Relaxed structures from a DFT study of the I2 stacking fault on (0001) in a random wurtzite Ga0.5In0.5N alloy

They can include metastable forms and reference structures, such as a clean host or a free molecule. Learned potentials proposed many of the starting structures, and made any amorphous part.

The alloy (36 Ga, 36 In and 72 N atoms), relaxed in r2SCAN:
144
Lattice="10.0878 -5.8242 0 0 11.6484 0 -1.6813 -0.9707 16.3647" pbc="T T T"
In 5.015 -2.862 0.332
In 8.376 -2.849 0.327
Ga 3.417 -0.033 0.347
Ga 6.679 0.022 0.296
Ga 5.041 2.871 0.332
In 0.011 5.824 0.286
In 6.694 5.809 0.326
In 0.038 -0.03 0.387
Ga 1.763 2.891 0.386
Ga 8.384 2.897 0.36
In 3.372 5.772 0.356
Ga 1.729 8.723 0.389
N 3.385 -0.195 2.301
N 6.725 -0.192 2.275
N 8.358 2.924 2.294
N 4.955 2.989 2.273
N 1.821 3 2.359
N 0.177 5.863 2.41
N 1.86 8.642 2.401
N 5.057 -2.932 2.501
N 8.289 -2.936 2.479
N -0.163 0.116 2.535
N 6.679 6.016 2.473
N 3.44 5.847 2.551
In 8.421 0.921 3.018
In 5.044 0.963 3.026
Ga 3.421 3.913 3.034
In 0.035 9.675 3.035
Ga 8.303 -4.777 3.134
Ga 3.444 -1.985 3.069
Ga 6.69 -1.999 3.082
In 1.744 0.959 3.066
In 0.005 3.868 3.142
In 6.67 3.966 3.095
Ga 1.756 6.764 3.074
Ga 5.06 6.863 3.142
N 6.726 -2.033 5.049
N 3.511 3.806 4.982
N 1.568 6.678 5.035
N 8.253 -4.766 5.107
N 3.552 -1.855 5.061
N 8.458 0.906 5.144
N 5.146 6.895 5.115
N 1.829 0.879 5.216
N 4.999 1.08 5.183
N 6.584 3.984 5.241
N -0.036 9.693 5.162
N -0.148 3.897 5.313
Ga 5.119 -2.892 5.73
In 3.408 5.8 5.728
In 1.767 8.726 5.71
Ga 8.287 -2.93 5.815
In 6.698 -0.054 5.849
Ga 3.471 0.013 5.804
In -0.065 0.061 5.791
In 1.749 2.943 5.799
Ga 5.029 2.936 5.842
Ga -0.053 5.834 5.8
Ga 6.698 5.874 5.813
In 8.32 2.894 5.897
N 5.179 -2.867 7.692
N 8.212 -2.989 7.812
N 3.557 0.09 7.773
N 5.049 2.928 7.848
N 6.816 5.725 7.782
N -0.169 5.948 7.765
N 1.726 8.745 7.822
N -0.132 0.108 7.945
N 1.831 3.061 7.925
N 3.406 5.708 7.863
N 6.696 -0.022 7.993
N 8.22 2.825 8.054
In -0.086 3.893 8.413
Ga 8.301 -4.861 8.506
In 3.461 -1.921 8.525
Ga 6.671 -1.931 8.517
In 1.746 1.01 8.478
Ga 5.11 1.045 8.522
Ga 6.649 3.897 8.526
In 5.104 6.805 8.54
In -0.03 9.684 8.543
Ga 8.309 0.927 8.554
Ga 3.457 3.907 8.556
In 1.674 6.749 8.559
N 8.212 -4.926 10.479
N 6.502 -1.886 10.496
N 8.287 0.839 10.506
N 5.145 1.103 10.509
N -0.046 3.864 10.535
N 3.501 4.015 10.525
N 6.579 4 10.517
N 1.722 0.965 10.599
N 3.396 -2.103 10.664
N 1.831 6.799 10.704
N 5.026 6.839 10.706
N 0.175 9.542 10.679
In 8.331 2.887 11.146
In 8.277 -2.891 11.232
In -0.048 -0.031 11.206
Ga 6.662 -0.016 11.159
In 1.745 2.985 11.239
Ga 5.026 2.978 11.18
Ga 6.626 5.845 11.221
Ga 5.021 -2.935 11.304
In 3.453 -0.045 11.261
In 0.009 5.833 11.31
Ga 3.43 5.843 11.304
Ga 1.799 8.651 11.327
N 6.701 -0.116 13.142
N 4.858 2.95 13.147
N 6.591 5.934 13.187
N 5.06 -2.917 13.293
N -0.034 -0.004 13.333
N 8.384 2.9 13.272
N 3.378 5.805 13.313
N 1.874 8.596 13.306
N 8.388 -2.711 13.386
N 3.354 -0.174 13.378
N 1.669 3.041 13.386
N 0.145 5.76 13.452
Ga 6.661 -1.915 13.92
Ga 3.329 3.913 13.937
In 6.635 3.914 13.913
Ga 4.992 6.827 13.875
In 8.352 -4.77 14
Ga 3.418 -2.008 13.98
In 8.405 0.916 14.004
In 5.041 0.966 13.993
Ga 0.022 3.886 14.01
Ga 1.753 6.743 13.981
In 0.096 9.62 13.988
In 1.694 0.992 14.054
N 5.025 6.797 15.826
N 6.577 -1.81 15.889
N 3.365 3.705 15.903
N 3.373 -1.81 15.96
N 0.009 3.71 15.962
N 1.581 6.814 15.954
N -1.552 1.043 16.143
N 6.727 3.749 16.053
N 1.704 0.916 16.217
N 5.045 0.971 16.172
N 8.417 1.126 16.161
N 0.158 9.619 16.16

The alloy (36 Ga, 36 In and 72 N atoms), relaxed in r2SCAN:
144
Lattice="10.0878 -5.8242 0 0 11.6484 0 0 1.9414 16.3638" pbc="T T T"
In 8.349 -2.93 0.323
In 10.076 -0.002 0.347
Ga 5.082 2.933 0.348
Ga 3.448 5.796 0.277
Ga 6.698 5.78 0.284
In 1.729 8.748 0.296
Ga 3.407 0.002 0.398
In 6.668 0.06 0.352
In 1.702 2.907 0.382
Ga 8.373 2.952 0.396
Ga 10.065 5.795 0.352
In 5.055 8.683 0.359
N 6.608 5.893 2.232
N 5.052 2.754 2.303
N 10.037 5.823 2.292
N 3.496 5.901 2.274
N 3.541 -0.081 2.409
N 8.404 2.738 2.357
N 1.879 8.78 2.42
N 8.347 -2.726 2.473
N 6.73 -0.013 2.517
N 9.972 -0.042 2.495
N 1.506 3.042 2.527
N 5.118 8.761 2.55
In 1.708 0.95 3.026
In 6.713 3.888 3.047
Ga 5.084 6.82 3.003
In 0.036 9.655 3.04
Ga 6.736 -1.872 3.146
Ga 9.97 -1.876 3.147
Ga 8.374 0.912 3.096
Ga 5.121 0.951 3.07
In 3.407 3.887 3.066
In 1.695 6.775 3.121
In 8.333 6.863 3.071
Ga 3.445 9.689 3.084
N 5.183 6.712 4.956
N 3.253 9.598 5.044
N 9.932 -1.861 5.115
N 6.824 -1.84 5.118
N 8.409 0.876 5.06
N 5.232 1.069 5.062
N 1.642 0.963 5.154
N 3.506 3.797 5.216
N 6.677 3.996 5.199
N 8.256 6.894 5.224
N 0.057 9.644 5.163
N 1.536 6.81 5.299
In 3.446 -0.002 5.708
Ga 6.797 0.022 5.732
In 5.089 8.705 5.72
Ga 8.375 -2.868 5.809
Ga 9.971 -0.02 5.814
Ga 5.148 2.93 5.811
In 1.616 2.974 5.802
In 3.427 5.858 5.8
Ga 6.704 5.851 5.839
Ga 1.633 8.745 5.805
In 8.38 2.858 5.852
In 9.997 5.814 5.89
N 6.858 0.044 7.694
N 8.5 -3.017 7.777
N 9.898 -0.079 7.812
N 3.406 0.012 7.821
N 5.237 3 7.78
N 6.729 5.84 7.844
N 1.514 8.854 7.771
N 3.514 5.974 7.922
N 5.09 8.613 7.856
N 8.376 2.887 7.999
N 1.554 3.019 7.957
N 9.899 5.737 8.046
In 1.599 6.799 8.42
Ga 9.981 -1.95 8.504
In 6.788 -1.935 8.532
In 1.647 0.941 8.546
In 5.143 0.987 8.532
Ga 8.354 0.974 8.518
In 3.433 3.927 8.486
Ga 6.79 3.958 8.526
Ga 8.33 6.805 8.523
In 3.362 9.66 8.549
Ga 9.989 3.842 8.552
Ga 5.139 6.816 8.558
N 9.89 -2.015 10.477
N 8.188 1.009 10.501
N 9.964 3.76 10.506
N 6.827 4.018 10.517
N 1.649 6.769 10.542
N 5.185 6.922 10.523
N 8.261 6.908 10.509
N 3.421 3.888 10.607
N 6.713 -1.903 10.694
N 1.849 0.804 10.684
N 5.078 0.798 10.674
N 3.523 9.71 10.692
Ga 8.341 2.883 11.142
Ga 8.305 -2.903 11.216
In 9.974 0.016 11.242
In 1.642 2.891 11.178
In 10.003 5.806 11.169
Ga 6.712 5.901 11.193
Ga 3.471 -0.092 11.327
Ga 6.703 -0.042 11.315
In 5.141 2.855 11.264
In 3.439 5.903 11.271
Ga 5.122 8.749 11.292
In 1.695 8.751 11.283
N 8.372 2.76 13.115
N 8.265 -2.83 13.173
N 6.552 5.889 13.167
N 3.524 -0.152 13.31
N 6.739 -0.045 13.318
N 1.673 2.947 13.296
N 10.051 5.826 13.302
N 5.075 8.706 13.286
N 5.057 2.71 13.386
N 0.025 6.01 13.404
N 3.376 5.97 13.428
N 1.824 8.697 13.417
Ga 6.679 -1.955 13.9
Ga 8.365 0.962 13.905
In 6.739 3.89 13.949
In 10.021 -1.893 13.968
In 1.767 0.94 13.976
Ga 5.077 0.867 13.981
In 10.06 3.807 13.956
In 3.41 3.9 14.042
Ga 5.03 6.848 13.987
In 8.317 6.837 14
Ga 1.731 6.851 14.026
Ga 3.46 9.626 13.952
N 8.353 0.99 15.849
N 3.395 9.548 15.912
N 6.712 9.528 15.872
N 4.923 0.981 15.954
N 5.072 6.757 16.003
N 1.812 6.857 15.991
N 10.077 -2.079 16.096
N 1.71 1.133 16.147
N 9.945 3.983 16.092
N 6.743 4.062 16.096
N 3.513 3.821 16.198
N 8.391 6.791 16.178

The alloy (36 Ga, 36 In and 72 N atoms), relaxed in r2SCAN:
144
Lattice="10.0878 -5.8242 0 0 11.6484 0 1.6813 -0.9707 16.3608" pbc="T T T"
In 3.391 5.848 0.236
Ga 5.072 -2.909 0.306
Ga 6.746 -0.024 0.293
Ga 10.034 -0.003 0.32
Ga 1.681 8.682 0.311
In 8.33 -2.827 0.354
In 3.43 -0.033 0.359
Ga 8.398 2.844 0.382
Ga 5.146 2.923 0.36
In 1.682 2.954 0.395
In 6.716 5.814 0.391
In 10.093 5.757 0.392
N 5.205 -2.999 2.34
N 6.711 -0.202 2.254
N 10.066 -0.216 2.294
N 5.195 3.017 2.34
N 8.311 2.954 2.315
N 1.648 8.717 2.255
N 3.545 5.874 2.371
N 10.053 -5.663 2.531
N 8.399 -2.933 2.519
N 3.204 0.112 2.513
N 1.578 2.88 2.535
N 6.796 5.857 2.574
In 8.379 0.927 3.033
Ga 6.788 3.915 3.044
In 1.69 6.724 3.003
In 3.39 9.673 3.016
Ga 6.781 -1.986 3.055
Ga 10.048 -2.018 3.098
In 5.096 0.974 3.052
In 3.382 3.885 3.14
In 10.045 3.924 3.103
Ga 5.109 6.78 3.062
Ga 8.428 -4.792 3.153
Ga 1.588 1.033 3.157
N 6.871 3.807 4.99
N 4.924 6.689 5.024
N 8.509 -4.755 5.125
N 10.086 -2.039 5.061
N 6.903 -1.852 5.051
N 1.538 1.05 5.127
N 1.731 6.726 5.132
N 3.323 9.694 5.147
N 5.19 0.883 5.205
N 8.353 1.07 5.188
N 9.95 3.971 5.249
N 3.22 3.903 5.314
In 5.123 -2.918 5.713
Ga 8.474 -2.892 5.73
In 6.764 5.805 5.722
Ga 10.063 -5.782 5.813
In 10.059 -0.056 5.846
Ga 6.825 0.012 5.808
In 3.307 0.055 5.804
Ga 1.565 2.892 5.816
In 5.111 2.941 5.806
Ga 8.389 2.93 5.843
Ga 3.308 5.838 5.796
In 1.601 8.711 5.897
N 8.537 -2.864 7.691
N 5.086 -2.897 7.825
N 6.913 0.091 7.777
N 1.49 2.836 7.816
N 10.179 5.723 7.784
N 3.193 5.953 7.759
N 8.408 2.926 7.85
N 5.192 3.061 7.932
N 6.766 5.708 7.858
N 10.057 -0.021 7.99
N 3.237 0.108 7.961
N 1.495 8.649 8.054
In 3.277 3.9 8.413
In 8.465 -4.843 8.533
In 6.825 -1.919 8.53
Ga 10.032 -1.93 8.512
Ga 1.574 0.962 8.509
In 5.113 1.015 8.5
Ga 8.47 1.042 8.524
Ga 10.009 3.895 8.523
Ga 6.819 3.91 8.558
Ga 1.582 6.75 8.551
In 5.037 6.75 8.555
In 3.329 9.681 8.554
N 9.866 -1.886 10.49
N 1.481 0.898 10.486
N 8.507 1.098 10.511
N 3.32 3.887 10.536
N 6.864 4.022 10.528
N 9.937 3.997 10.513
N 1.561 6.662 10.5
N 5.099 0.981 10.626
N 8.39 -4.805 10.699
N 6.772 -2.101 10.667
N 5.203 6.808 10.696
N 3.533 9.543 10.694
In 1.592 8.703 11.149
In 3.319 -0.02 11.197
Ga 10.027 -0.02 11.157
In 1.556 2.944 11.217
Ga 8.385 2.974 11.179
Ga 9.974 5.838 11.221
Ga 8.399 -2.938 11.312
In 6.825 -0.053 11.283
In 5.103 3.01 11.252
In 3.379 5.859 11.313
Ga 6.799 5.852 11.305
Ga 5.173 8.657 11.318
N 10.065 -0.127 13.136
N 8.208 2.936 13.142
N 9.92 5.91 13.189
N 5.253 -3.03 13.288
N 8.461 -2.93 13.307
N 3.344 0.017 13.327
N 6.747 5.819 13.314
N 1.632 8.697 13.274
N 6.726 -0.204 13.409
N 1.676 3.119 13.367
N 5.01 3.097 13.407
N 3.526 5.824 13.452
Ga 10.062 -1.912 13.941
In 1.599 1.045 13.938
Ga 6.704 3.927 13.936
In 9.982 3.897 13.93
Ga 8.348 6.824 13.917
In 3.444 9.62 13.917
Ga 6.815 -2.05 13.996
In 5.082 1.032 14.007
In 8.412 0.955 13.996
Ga 3.349 3.958 14.009
In 1.665 6.714 14.032
Ga 5.149 6.792 13.989
N 10.075 -1.774 15.925
N 6.766 3.739 15.897
N 8.291 6.827 15.899
N 6.88 -2.031 15.99
N 3.222 3.979 15.965
N 5.08 6.944 15.98
N 11.725 -4.865 16.051
N 10.066 3.695 16.066
N 3.397 9.546 16.063
N 8.436 0.929 16.167
N 11.75 0.94 16.2
N 5.202 1.053 16.153

The alloy (36 Ga, 36 In and 72 N atoms), relaxed in r2SCAN:
144
Lattice="10.0878 -5.8242 0 0 11.6484 0 0 -1.9414 16.3605" pbc="T T T"
Ga 3.424 -1.944 0.305
In 6.708 -1.885 0.281
In 10.076 -1.887 0.28
Ga 5.062 1.019 0.325
Ga 8.362 1.05 0.337
Ga 3.451 3.873 0.338
In 1.738 6.823 0.251
In 1.719 0.902 0.402
Ga 6.685 3.854 0.358
Ga 10.048 3.867 0.375
In 8.368 6.729 0.402
In 5.067 6.761 0.36
N 3.59 -2.045 2.277
N 8.411 1.003 2.277
N 5.055 1.117 2.278
N 3.455 3.934 2.34
N 6.581 4.028 2.328
N 10.067 4.041 2.339
N 6.76 -2.095 2.447
N 9.925 -2.049 2.419
N 1.855 6.702 2.388
N 8.349 -4.886 2.545
N 1.562 0.872 2.555
N 5.067 6.777 2.562
Ga 5.062 2.959 2.966
In 0.028 5.808 3.049
In 1.723 8.763 2.978
Ga 9.998 -5.802 3.127
Ga 5.135 -2.965 3.084
Ga 8.374 -3.001 3.107
In 3.431 -0.047 3.069
In 6.711 -0.011 3.069
In 1.668 2.928 3.128
In 8.327 3.003 3.052
Ga 3.417 5.772 3.061
Ga 6.71 5.845 3.123
N 5.173 2.834 4.93
N 3.237 5.681 5.025
N 9.935 -5.769 5.103
N 8.407 -3.03 5.07
N 5.226 -2.843 5.076
N 6.816 5.889 5.102
N 1.642 8.744 5.115
N 3.514 -0.11 5.222
N 6.673 0.096 5.217
N 8.252 3.009 5.212
N 0.052 5.768 5.173
N 1.528 2.931 5.313
Ga 6.795 -3.891 5.733
In 5.075 4.812 5.732
In 3.426 7.74 5.688
Ga 9.973 -3.923 5.816
Ga 5.151 -0.976 5.825
In 1.619 -0.911 5.818
In 3.421 1.964 5.781
Ga 6.697 1.965 5.822
Ga 1.62 4.855 5.818
Ga 8.373 4.887 5.811
In 8.383 -1.039 5.853
In 9.999 1.942 5.881
N 6.861 -3.852 7.693
N 9.9 -3.972 7.816
N 5.236 -0.892 7.79
N 6.726 1.956 7.833
N 8.499 4.747 7.781
N 1.513 4.97 7.777
N 3.398 7.766 7.806
N 3.513 2.086 7.913
N 5.084 4.732 7.862
N 8.378 -1.002 7.999
N 1.551 -0.869 7.965
N 9.898 1.852 8.04
In 1.598 2.916 8.419
Ga 9.981 -5.838 8.516
In 5.139 -2.908 8.519
Ga 8.354 -2.913 8.517
In 3.43 0.039 8.485
Ga 6.791 0.072 8.516
Ga 8.327 2.919 8.517
In 6.785 5.825 8.541
In 1.646 8.702 8.544
Ga 9.991 -0.045 8.551
Ga 5.139 2.931 8.55
In 3.354 5.774 8.562
N 9.896 -5.896 10.491
N 8.191 -2.863 10.5
N 9.974 -0.127 10.505
N 6.829 0.139 10.503
N 1.643 2.906 10.545
N 8.259 3.027 10.504
N 5.191 3.05 10.516
N 3.409 0.004 10.607
N 5.085 -3.074 10.66
N 3.52 5.832 10.705
N 6.712 5.876 10.704
N 1.85 8.569 10.677
Ga 8.344 -0.985 11.142
In 9.971 -3.855 11.242
In 1.643 -1.004 11.203
In 10.002 1.919 11.153
In 3.44 2.028 11.235
Ga 6.71 2.013 11.184
Ga 8.302 4.864 11.213
Ga 6.709 -3.903 11.319
In 5.144 -1.016 11.253
In 1.696 4.877 11.324
Ga 5.123 4.876 11.301
Ga 3.481 7.69 11.315
N 8.375 -1.086 13.114
N 6.54 1.989 13.153
N 8.255 4.938 13.168
N 6.753 -3.877 13.326
N 1.667 -0.979 13.335
N 10.038 1.926 13.279
N 5.082 4.845 13.303
N 3.549 7.654 13.28
N 5.044 -1.14 13.371
N 0.018 2.15 13.409
N 3.382 2.101 13.377
N 1.846 4.831 13.479
In 10.013 -5.768 13.939
Ga 8.376 -2.859 13.927
Ga 6.691 5.856 13.892
Ga 5.075 -2.965 13.986
In 10.057 -0.067 13.994
In 3.392 0.049 14.018
In 6.727 0.002 13.982
Ga 1.754 2.945 14.017
In 8.303 2.94 13.961
Ga 5.031 2.963 13.964
Ga 3.489 5.816 13.96
In 1.754 8.637 13.984
N 6.742 5.835 15.844
N 8.388 -2.685 15.892
N 3.45 5.968 15.912
N 10.082 -5.864 16.048
N 4.922 -2.791 15.975
N 1.859 2.829 15.971
N 5.087 2.792 15.953
N 6.713 0.025 16.148
N 9.969 0.06 16.148
N 8.364 2.741 16.11
N 3.473 0.062 16.164
N 1.681 8.54 16.151

The alloy (36 Ga, 36 In and 72 N atoms), relaxed in r2SCAN:
144
Lattice="10.0878 -5.8242 0 0 11.6484 0 1.6813 0.9707 16.3612" pbc="T T T"
In 6.701 -1.881 0.347
In 10.098 -1.874 0.344
Ga 5.121 0.949 0.337
Ga 3.426 3.84 0.333
Ga 6.716 3.848 0.33
Ga 10.05 3.85 0.337
In 1.679 6.803 0.277
In 5.058 6.753 0.301
Ga 3.399 9.691 0.283
In 1.743 0.938 0.366
Ga 8.376 0.997 0.389
In 8.355 6.761 0.372
N 3.538 9.588 2.243
N 5.254 0.851 2.303
N 3.238 3.813 2.325
N 10.083 3.94 2.282
N 6.704 4.057 2.275
N 8.426 0.821 2.364
N 1.526 6.678 2.415
N 10.037 -1.951 2.504
N 1.685 1.117 2.506
N 5.127 6.824 2.473
N 8.255 6.947 2.504
N 6.745 -1.95 2.552
In 3.427 -0.037 3.008
In 5.06 2.875 3.01
In 8.372 2.903 3.032
In 1.713 8.722 3.002
Ga 8.401 -2.856 3.14
Ga 10.042 -0.071 3.082
Ga 6.818 -0.042 3.074
Ga 1.608 2.968 3.086
In 3.326 5.802 3.138
Ga 6.734 5.861 3.056
In 10.017 5.906 3.132
Ga 5.092 8.694 3.052
N 6.849 5.737 4.998
N 4.916 8.618 5.017
N 8.505 -2.821 5.117
N 10.082 -0.1 5.051
N 3.338 -0.016 5.14
N 6.916 0.084 5.065
N 1.544 3 5.076
N 1.742 8.685 5.135
N 5.174 2.809 5.174
N 8.349 3.016 5.191
N 3.204 5.838 5.315
N 9.939 5.92 5.275
In 5.133 -0.988 5.708
Ga 8.48 -0.957 5.738
In 6.76 7.738 5.73
Ga 10.066 -3.831 5.811
In 10.064 1.89 5.831
In 3.293 1.994 5.8
Ga 6.821 1.953 5.799
Ga 1.558 4.829 5.814
In 5.089 4.865 5.799
Ga 3.303 7.773 5.801
Ga 8.379 4.874 5.851
In 1.603 10.667 5.898
N 8.541 -0.926 7.694
N 10.185 -3.976 7.783
N 5.088 -0.964 7.821
N 6.911 2.033 7.769
N 1.489 4.773 7.812
N 3.194 7.889 7.764
N 8.408 4.869 7.852
N 5.19 4.998 7.927
N 6.766 7.65 7.862
N 10.059 1.919 7.982
N 3.232 2.048 7.95
N 1.497 10.592 8.054
In 3.275 5.836 8.416
In 8.466 -2.902 8.538
In 3.333 -0.025 8.546
In 6.824 0.021 8.522
Ga 10.036 0.01 8.511
Ga 1.578 2.906 8.515
In 5.108 2.95 8.491
Ga 8.471 2.985 8.515
Ga 10.011 5.839 8.519
Ga 1.583 8.692 8.55
Ga 6.819 5.848 8.554
In 5.035 8.689 8.562
N 9.873 0.052 10.491
N 1.493 2.843 10.491
N 8.511 3.048 10.502
N 3.324 5.817 10.541
N 9.94 5.942 10.508
N 6.873 5.962 10.522
N 1.564 8.605 10.503
N 5.093 2.911 10.612
N 8.393 -2.86 10.704
N 3.533 -0.162 10.681
N 6.767 -0.16 10.661
N 5.2 8.742 10.705
Ga 10.024 1.922 11.145
In 1.598 10.652 11.145
Ga 9.985 -3.867 11.213
In 3.325 1.912 11.215
In 1.561 4.885 11.24
In 5.119 4.938 11.234
Ga 8.392 4.921 11.185
Ga 5.164 -1.048 11.314
Ga 8.393 -0.988 11.314
In 6.83 1.894 11.261
In 3.376 7.786 11.318
Ga 6.804 7.787 11.305
N 10.053 1.81 13.115
N 9.94 -3.789 13.169
N 8.224 4.888 13.159
N 5.229 -1.092 13.281
N 8.44 -0.965 13.315
N 3.354 1.943 13.35
N 6.76 7.752 13.313
N 1.636 10.654 13.271
N 6.742 1.759 13.377
N 5.062 5.002 13.377
N 1.698 5.065 13.402
N 3.519 7.734 13.469
Ga 8.371 -2.868 13.886
Ga 10.059 0.041 13.944
In 1.609 2.983 13.948
In 9.991 5.857 13.941
In 3.436 -0.098 13.973
Ga 6.765 -0.071 13.984
In 8.422 2.9 14.001
In 5.099 2.951 14.023
Ga 3.431 5.852 14.012
Ga 6.71 5.861 13.965
In 1.642 8.658 13.985
Ga 5.151 8.716 13.961
N 8.408 -2.872 15.835
N 10.073 0.193 15.918
N 5.078 8.853 15.919
N 6.606 0.079 15.962
N 3.541 5.733 15.959
N 6.764 5.675 15.961
N 1.68 2.901 16.058
N 11.615 2.955 16.13
N 10.06 5.678 16.088
N 3.354 11.473 16.14
N 5.226 2.941 16.173
N 8.428 2.91 16.174

The alloy (36 Ga, 36 In and 72 N atoms), relaxed in r2SCAN:
144
Lattice="10.0878 -5.8242 0 0 11.6484 0 -1.6813 0.9707 16.3574" pbc="T T T"
In 6.682 -1.888 0.299
Ga 6.714 3.822 0.319
In -0.004 3.945 0.327
Ga 3.457 3.909 0.296
In 1.709 6.829 0.333
In 5.045 6.785 0.283
Ga 3.36 -1.937 0.377
In 1.791 0.896 0.361
Ga 5.07 0.951 0.369
Ga 8.323 0.979 0.354
In 8.382 6.749 0.364
Ga -0.007 9.624 0.351
N 8.244 0.833 2.301
N 6.709 3.926 2.26
N 3.374 4.078 2.252
N 0.142 9.605 2.301
N 3.391 -1.955 2.421
N 5.078 0.804 2.352
N 4.917 6.939 2.435
N 8.383 -4.706 2.498
N 6.683 -1.974 2.466
N 1.89 0.871 2.5
N -0.134 3.814 2.491
N 1.771 6.84 2.498
Ga 6.692 -0.091 3.046
In 5.008 2.881 3.021
In 8.415 2.865 2.985
Ga 3.39 5.878 3.034
Ga 1.735 8.721 3.036
Ga 5.033 -2.865 3.082
Ga 8.314 -2.867 3.128
Ga 3.479 -0.069 3.079
In 1.735 2.919 3.072
In -0.046 5.848 3.149
In 6.638 5.883 3.13
In 0.03 11.621 3.058
N 6.737 -0.108 5.022
N 3.497 5.745 4.982
N 1.565 8.64 5.009
N 5.142 -2.827 5.073
N 8.255 -2.833 5.104
N 3.578 0.065 5.071
N 8.459 2.851 5.12
N 1.825 2.827 5.23
N 4.99 3.009 5.183
N -0.04 11.64 5.185
N -0.159 5.858 5.322
N 6.571 5.912 5.27
In 1.774 -0.972 5.709
Ga 5.136 -0.971 5.724
In 3.401 7.746 5.719
Ga 6.693 -3.839 5.81
Ga 8.289 -0.994 5.816
Ga 3.469 1.946 5.807
In 6.7 1.876 5.827
In -0.067 2.007 5.817
In 1.732 4.893 5.804
Ga 5.013 4.868 5.847
Ga -0.055 7.791 5.798
In 8.315 4.83 5.901
N 5.19 -0.935 7.685
N 1.727 -0.959 7.822
N 8.218 -1.049 7.814
N 3.555 2.028 7.776
N 5.043 4.866 7.849
N 6.817 7.669 7.782
N -0.168 7.898 7.76
N 1.827 5.008 7.932
N 3.407 7.652 7.854
N 6.698 1.915 7.979
N -0.131 2.052 7.965
N 8.216 4.764 8.056
In -0.087 5.844 8.416
In 5.105 -2.904 8.544
Ga 8.301 -2.918 8.516
In 3.472 0.014 8.515
Ga 6.676 0.006 8.513
In 1.751 2.956 8.485
Ga 5.111 2.983 8.516
Ga 6.645 5.836 8.519
In -0.033 11.622 8.542
Ga 8.307 2.868 8.55
Ga 3.458 5.852 8.555
In 1.676 8.692 8.555
N 8.217 -2.982 10.492
N 6.509 0.049 10.494
N 8.289 2.778 10.501
N 5.148 3.046 10.503
N -0.04 5.821 10.541
N 6.579 5.941 10.507
N 3.512 5.965 10.523
N 1.732 2.916 10.609
N 5.033 -2.861 10.709
N 3.406 -0.162 10.653
N 1.839 8.744 10.697
N 0.166 11.484 10.678
Ga 6.661 1.921 11.144
In 8.321 4.824 11.148
In 8.289 -0.941 11.24
In -0.036 1.912 11.208
In 1.755 4.942 11.235
Ga 5.032 4.922 11.184
Ga 6.626 7.777 11.217
Ga 5.026 -0.988 11.316
In 3.462 1.891 11.255
In 0.015 7.791 11.317
Ga 3.438 7.792 11.304
Ga 1.8 10.601 11.304
N 6.687 1.809 13.113
N 6.586 -3.799 13.177
N 4.868 4.89 13.155
N 5.064 -0.966 13.32
N -0.003 1.937 13.345
N 8.358 4.814 13.276
N 3.392 7.764 13.311
N 1.863 10.559 13.266
N 8.425 -0.764 13.404
N 3.362 1.753 13.371
N 1.698 5.015 13.382
N 0.16 7.744 13.465
Ga 5.012 -2.875 13.878
Ga 6.691 0.034 13.928
Ga 3.358 5.874 13.949
In 8.347 -2.848 13.953
Ga 3.377 -0.071 13.994
In 8.368 2.819 13.998
In 5.041 2.893 13.984
In 1.732 2.962 14.022
In 6.636 5.845 13.959
Ga 0.065 5.869 14.017
Ga 1.782 8.735 13.968
In 0.073 11.541 13.964
N 5.066 -2.89 15.825
N 6.698 0.177 15.89
N 3.435 5.708 15.932
N 1.709 8.899 15.928
N 3.198 0.083 15.987
N 0.167 5.769 15.968
N -1.639 2.883 16.07
N 8.247 2.907 16.147
N 6.721 5.647 16.118
N -0.017 11.45 16.119
N 5.019 2.891 16.15
N 1.856 2.989 16.174
